Relaxed surfaces of W2Se7In3 (P-6)

Miller indices refer to the conventional cell with roughly a = 6.7 Å, c = 15.5 Å. A slab's termination, or an adsorbate's site, needn't be the most stable one. Unless it was free, the lattice is the bulk crystal's, which may come from another functional.

A (0001) slab (6 In, 14 Se and 4 W atoms), relaxed in r2SCAN+rVV10 with the first 6 atoms held:
24
Lattice="6.7214 0 0 -3.3607 5.8209 0 0 0 26.9954" pbc="T T F"
In 1.116 1.94 11.496
In -2.239 3.884 11.496
In 1.122 5.818 11.496
Se 2.244 0.006 12.843
Se 5.594 1.941 12.843
Se 2.244 3.875 12.843
Se 2.241 0.001 7.373
Se 5.6 1.94 7.373
Se 2.241 3.879 7.373
In 1.119 1.94 8.718
In -2.24 3.882 8.718
In 1.121 5.82 8.718
Se 0.011 1.94 16.334
Se 3.361 1.94 16.326
Se -1.686 4.841 16.334
Se 1.675 4.86 16.334
W 0 0 17.977
W 3.355 0.001 17.975
W 1.685 2.915 17.975
W 5.043 2.904 17.975
Se 0.006 1.941 19.619
Se 3.361 1.94 19.619
Se -1.683 4.845 19.619
Se 1.677 4.856 19.619

A (0001) slab (6 In, 14 Se and 4 W atoms), relaxed in r2SCAN+rVV10:
24
Lattice="6.7214 0 0 -3.3607 5.8209 0 0 0 27.6993" pbc="T T F"
In 1.021 2.111 7.545
In -2.042 3.881 7.545
In 1.022 5.649 7.545
Se 2.164 0.137 8.93
Se 5.52 1.805 8.93
Se 2.398 3.878 8.93
Se 0.015 1.942 12.21
Se 3.361 1.94 12.199
Se -1.687 4.837 12.21
Se 1.672 4.863 12.21
W 0 0 13.85
W 3.348 0.005 13.85
W 1.691 2.918 13.85
W 5.042 2.897 13.85
Se 0.015 1.942 15.49
Se 3.361 1.94 15.5
Se -1.687 4.837 15.49
Se 1.672 4.863 15.49
Se 2.164 0.137 18.769
Se 5.52 1.805 18.769
Se 2.398 3.878 18.769
In 1.021 2.111 20.154
In -2.042 3.881 20.154
In 1.022 5.649 20.154

A (10-13) slab (18 In, 42 Se and 12 W atoms), relaxed in r2SCAN+rVV10 with the first 30 atoms held:
72
Lattice="6.7214 0 0 3.3607 23.5081 0 0 0 29.1895" pbc="T T F"
W 5.044 12.69 12.004
W 8.409 12.704 11.992
In 7.843 22.083 12.261
Se 8.955 19.738 12.562
Se 2.234 4.218 12.73
In 1.122 1.872 13.031
Se 1.674 8.707 13.384
Se 5.033 8.726 13.367
In 4.477 20.639 13.563
W 3.35 10.538 13.943
W 6.721 10.536 13.945
Se 3.361 13.082 13.872
Se 6.736 13.077 13.865
Se 5.605 18.3 13.857
Se 5.605 2.78 14.026
In 4.483 0.435 14.326
In 7.844 19.196 14.864
Se 8.965 16.851 15.164
Se 2.244 1.33 15.332
Se 6.721 6.549 15.317
Se 3.375 6.555 15.323
In 4.477 22.5 15.627
Se 1.674 10.905 15.823
Se 5.033 10.924 15.806
W 1.683 8.366 15.901
W 5.049 8.38 15.889
In 4.483 17.759 16.158
Se 5.594 15.414 16.459
Se 8.955 23.402 16.627
In 7.844 21.056 16.928
Se 5.423 2.505 7.233
Se 8.389 14.184 8.394
In 0.82 2.933 8.467
Se 2.233 0.757 8.569
In 4.502 1.696 9.534
Se 5.03 13.17 9.459
Se 8.902 22.783 9.946
W 2.944 14.445 10.491
W 7.119 14.45 10.482
In 0.837 4.733 10.599
In 1.113 0.078 10.895
Se 8.378 16.481 11.066
Se 5.58 21.239 11.245
Se 5.467 5.908 11.278
Se 3.35 10.887 11.38
Se 6.736 10.888 11.378
In 4.538 3.504 11.676
Se 5.028 15.275 11.898
Se 1.663 4.45 17.138
Se 5.033 4.434 17.166
In 7.897 16.137 17.507
W 3.357 6.241 17.822
W 6.712 6.232 17.824
Se 3.368 8.779 17.756
Se 6.722 8.775 17.754
Se 2.098 13.733 17.944
Se 5.583 21.921 17.952
In 4.478 19.568 18.287
In 4.196 14.917 18.587
Se 3.339 2.272 19.063
Se 8.905 20.369 19.246
Se 6.7 2.317 19.607
W 1.802 4.145 19.607
W 4.899 4.16 19.639
Se 1.669 6.651 19.69
Se 5.042 6.663 19.691
In 7.856 17.944 19.654
Se 5.592 18.896 20.618
In 4.176 16.721 20.715
Se 6.725 3.84 21.416
Se 3.356 4.44 21.562
Se 8.785 17.152 21.961

A (11-25) slab (30 In, 70 Se and 20 W atoms), relaxed in r2SCAN+rVV10 with the first 39 atoms held:
120
Lattice="11.6418 0 0 5.8209 23.0227 0 0 0 26.3668" pbc="T T F"
Se 4.863 13.321 11.965
Se 10.659 13.32 11.966
W 5.824 15.672 12.012
W 11.642 15.664 12.02
Se 5.827 8.065 12.105
Se 9.696 8.065 12.104
Se 13.582 8.072 12.098
Se 4.838 18.018 12.065
Se 10.684 18.018 12.064
In 1.94 5.514 12.648
In 5.818 5.51 12.652
In 9.705 5.51 12.652
Se 7.761 22.448 12.698
Se 11.647 22.441 12.705
Se 15.516 22.441 12.705
In 3.884 1.158 12.921
In 7.761 1.162 12.917
In 11.639 1.157 12.921
Se 7.762 12.078 13.129
Se 13.582 12.083 13.113
W 8.721 14.436 13.17
W 14.56 14.432 13.174
Se 7.761 16.792 13.224
Se 13.583 16.776 13.228
Se 4.838 10.867 14.263
Se 10.684 10.868 14.262
W 5.821 13.211 14.317
W 11.645 13.219 14.31
Se 3.875 5.612 14.402
Se 7.761 5.619 14.395
Se 11.647 5.612 14.402
Se 4.863 15.566 14.361
Se 10.659 15.565 14.362
In 3.884 3.057 14.949
In 7.761 3.061 14.945
In 11.639 3.057 14.949
Se 5.827 19.988 15.002
Se 9.696 19.988 15.002
Se 13.582 19.995 14.995
Se 8.044 21.075 6.901
Se 4.899 17.995 7.313
Se 13.755 20.67 7.294
In 2.421 8.988 7.508
In 6.303 8.984 7.506
In 10.19 8.992 7.504
Se 10.643 18.719 7.538
W 6.16 20.019 7.828
Se 1.571 4.548 7.968
Se 5.453 4.535 7.964
Se 9.338 4.541 7.968
In 3.486 6.227 8.448
In 7.36 6.22 8.451
In 11.24 6.235 8.45
Se 7.755 16.801 8.503
Se 13.599 16.925 8.482
W 8.274 19.165 8.674
W 14.709 19.171 8.673
Se 4.355 10.336 8.934
Se 8.236 10.333 8.935
Se 12.116 10.345 8.934
Se 10.63 20.31 9.258
Se 4.824 15.645 9.696
Se 10.694 15.721 9.662
W 5.827 17.95 9.786
W 11.723 18.005 9.791
Se 16.569 20.445 9.877
Se 3.755 1.942 10.342
Se 7.637 1.942 10.34
Se 11.516 1.936 10.34
In 3.92 8.23 10.391
In 7.795 8.225 10.389
In 11.674 8.241 10.392
In 1.801 3.662 10.541
In 5.684 3.662 10.542
In 9.568 3.661 10.543
Se 7.766 14.51 10.834
Se 13.58 14.514 10.837
W 8.76 16.848 10.876
W 14.573 16.857 10.871
Se 13.606 19.254 10.933
Se 7.73 19.196 11.033
In 7.759 21.691 15.167
In 11.636 21.684 15.172
In 15.525 21.687 15.171
Se 7.738 9.662 15.312
Se 13.602 9.618 15.428
W 8.76 12.021 15.463
W 14.571 12.014 15.466
Se 7.765 14.363 15.506
Se 13.58 14.359 15.506
Se 4.92 8.439 16.462
W 5.832 10.926 16.541
W 11.716 10.877 16.545
Se 4.825 13.233 16.634
Se 1.94 3.006 16.734
Se 5.824 3.009 16.737
Se 9.699 3.008 16.735
Se 10.693 13.163 16.666
Se 10.633 8.573 17.112
In 1.938 0.384 17.272
In 5.819 0.384 17.271
In 9.704 0.382 17.273
W 3.063 9.713 17.678
W 8.273 9.715 17.672
Se 7.752 12.079 17.833
In 5.822 20.003 17.758
In 9.697 20.003 17.759
In 13.581 19.999 17.751
Se 13.595 11.96 17.855
W 6.156 8.862 18.513
Se 7.759 18.735 18.696
Se 11.64 18.724 18.672
Se 15.522 18.725 18.672
Se 10.64 10.187 18.807
Se 5.822 22.592 18.802
Se 9.701 22.592 18.798
Se 13.58 22.587 18.794
Se 4.903 10.893 19.016
Se 2.114 8.226 19.067
Se 8.042 7.834 19.46

A (10-12) slab (18 In, 42 Se and 12 W atoms), relaxed in r2SCAN+rVV10 with the first 26 atoms held:
72
Lattice="6.7214 0 0 0 19.5759 0 0 0 28.9233" pbc="T T F"
Se 5.605 0.668 12.05
Se 5.604 7.369 12.194
In 1.122 1.746 12.858
In 4.477 5.135 12.948
Se 0.015 15.127 13.097
Se 3.361 15.133 13.103
Se 1.674 10.748 13.496
Se 5.033 10.763 13.475
Se 2.244 19.083 13.619
Se 2.234 6.219 13.749
W 0 12.653 13.682
W 3.35 12.654 13.679
In 4.483 0.596 14.413
In 1.122 3.98 14.51
Se 5.594 17.933 15.174
Se 5.605 5.068 15.304
Se 1.674 13.388 15.448
Se 5.033 13.403 15.428
Se 0 9.018 15.82
Se 3.375 9.025 15.825
W 1.683 10.915 16.03
W 5.049 10.926 16.015
In 1.116 19.016 15.975
In 4.483 2.83 16.065
Se 2.244 16.782 16.729
Se 2.244 3.907 16.874
Se 1.985 4.788 7.202
Se 3.413 17.302 7.361
Se 6.646 17.307 7.363
Se 5.455 7.486 7.545
In 1.388 7.483 7.623
In 4.261 5.129 8.399
Se 5.574 2.941 8.772
Se 5.037 13.994 8.783
Se 1.675 14.208 8.793
W 3.535 15.936 9.176
W 6.535 15.937 9.175
In 1.057 4.135 9.607
In 4.295 7.34 9.99
Se 2.009 8.551 10.129
Se 2.206 1.908 10.436
Se 1.673 16.827 10.696
Se 5.034 16.891 10.906
In 4.497 2.915 11.227
Se 0.013 12.435 11.166
Se 3.352 12.434 11.165
In 1.135 6.337 11.328
W 1.686 14.329 11.377
W 5.042 14.325 11.377
In 4.499 17.808 17.599
In 1.135 1.657 17.7
Se 3.369 11.749 17.739
Se 0 11.701 17.758
Se 1.689 7.313 18.115
Se 5.012 7.298 18.137
W 3.362 9.294 18.314
W 6.71 9.247 18.352
Se 5.564 2.666 18.486
Se 5.376 15.601 18.799
In 0.938 16.808 18.936
In 4.42 0.431 19.323
Se 1.686 10.085 20.129
Se 5.022 10.089 20.139
Se 2.216 1.634 20.15
W 2.029 7.718 20.469
W 4.672 7.723 20.483
In 0.9 19.023 20.535
In 4.779 16.641 21.349
Se 2.105 16.68 21.368
Se 6.714 6.921 21.554
Se 5.349 19.372 21.725
Se 3.347 6.505 22.116

A (10-12) slab (18 In, 42 Se and 12 W atoms), relaxed in r2SCAN+rVV10 with the first 26 atoms held:
72
Lattice="6.7214 0 0 0 19.5759 0 0 0 28.9233" pbc="T T F"
Se 5.605 0.668 12.05
Se 5.604 7.369 12.194
In 1.122 1.746 12.858
In 4.477 5.135 12.948
Se 0.015 15.127 13.097
Se 3.361 15.133 13.103
Se 1.674 10.748 13.496
Se 5.033 10.763 13.475
Se 2.244 19.083 13.619
Se 2.234 6.219 13.749
W 0 12.653 13.682
W 3.35 12.654 13.679
In 4.483 0.596 14.413
In 1.122 3.98 14.51
Se 5.594 17.933 15.174
Se 5.605 5.068 15.304
Se 1.674 13.388 15.448
Se 5.033 13.403 15.428
Se 0 9.018 15.82
Se 3.375 9.025 15.825
W 1.683 10.915 16.03
W 5.049 10.926 16.015
In 1.116 19.016 15.975
In 4.483 2.83 16.065
Se 2.244 16.782 16.729
Se 2.244 3.907 16.874
Se 1.991 4.796 7.198
Se 3.412 17.29 7.37
Se 6.651 17.293 7.371
In 1.436 7.544 7.542
Se 5.478 7.459 7.578
In 4.27 5.126 8.379
Se 5.585 2.943 8.779
Se 5.037 13.997 8.783
Se 1.676 14.198 8.794
W 3.524 15.93 9.178
W 6.548 15.93 9.177
In 1.068 4.151 9.597
In 4.29 7.341 9.991
Se 2.012 8.557 10.122
Se 2.207 1.916 10.438
Se 1.674 16.824 10.701
Se 5.035 16.886 10.898
In 4.5 2.917 11.225
Se 0.013 12.431 11.166
Se 3.353 12.43 11.166
In 1.138 6.348 11.316
W 1.686 14.325 11.378
W 5.042 14.32 11.38
In 4.508 17.784 17.62
In 1.134 1.651 17.702
Se 3.369 11.745 17.741
Se 0 11.708 17.753
Se 1.697 7.311 18.091
Se 5.003 7.297 18.116
W 6.71 9.244 18.345
W 3.363 9.29 18.329
Se 5.565 2.66 18.482
Se 5.387 15.592 18.809
In 0.929 16.793 18.934
In 4.447 0.401 19.337
Se 2.238 1.63 20.13
Se 1.664 10.09 20.125
Se 5.046 10.095 20.134
W 1.963 7.732 20.452
W 4.736 7.739 20.47
In 0.921 19.035 20.594
Se 6.711 6.406 21.221
Se 2.173 16.761 21.279
In 4.903 16.494 21.553
Se 5.367 19.368 21.731
Se 3.342 6.969 22.314
